Relaxed structures: I4/mmm MoSi2(101) on F-43m CdSe(110)

4 cells of MoSi2(101) on 2 of CdSe(110), with [010] along [001]; the film is strained by +2.3% and −4.5% in the plane and +0.9% along its normal. The learned potential PET-MAD placed the film on the substrate, for up to three pairs of terminations. DFT then relaxed up to 6 Å on each side of the interface, with the rest of the substrate held and the rest of the film rigid, and the same atoms of each slab alone.

The strained slab of I4/mmm MoSi2(101) alone (16 Mo and 32 Si atoms), relaxed in r2SCAN+rVV10:
48
Lattice="0 6.1109 0 -8.6421 0 0 0 0 24" pbc="T T F"
Si -1.361 1.157 6.609
Si -5.682 2.685 6.609
Si -1.361 4.213 6.609
Si -5.682 5.74 6.609
Mo -3.874 1.157 7.575
Mo -8.195 2.685 7.575
Mo -3.874 4.213 7.575
Mo -8.195 5.74 7.575
Si -6.374 1.157 8.463
Si -2.053 2.685 8.463
Si -6.374 4.213 8.463
Si -2.053 5.741 8.463
Si -0.175 1.157 9.489
Si -4.496 2.685 9.489
Si -0.175 4.213 9.489
Si -4.496 5.741 9.489
Mo -2.638 1.158 10.514
Mo -6.959 2.685 10.514
Mo -2.638 4.213 10.514
Mo -6.959 5.741 10.514
Si -5.107 1.157 11.495
Si -0.786 2.685 11.495
Si -5.107 4.213 11.495
Si -0.786 5.741 11.495
Si -7.556 1.157 12.498
Si -3.235 2.685 12.498
Si -7.556 4.213 12.498
Si -3.235 5.741 12.498
Mo -1.394 1.157 13.475
Mo -5.715 2.685 13.475
Mo -1.394 4.213 13.475
Mo -5.715 5.741 13.475
Si -3.88 1.159 14.492
Si -8.201 2.687 14.492
Si -3.88 4.214 14.492
Si -8.201 5.742 14.492
Si -6.343 1.157 15.496
Si -2.022 2.684 15.496
Si -6.343 4.212 15.496
Si -2.022 5.74 15.496
Mo -0.197 1.157 16.385
Mo -4.518 2.684 16.385
Mo -0.197 4.212 16.385
Mo -4.518 5.74 16.385
Si -2.668 1.157 17.349
Si -6.989 2.684 17.349
Si -2.668 4.212 17.349
Si -6.989 5.74 17.349
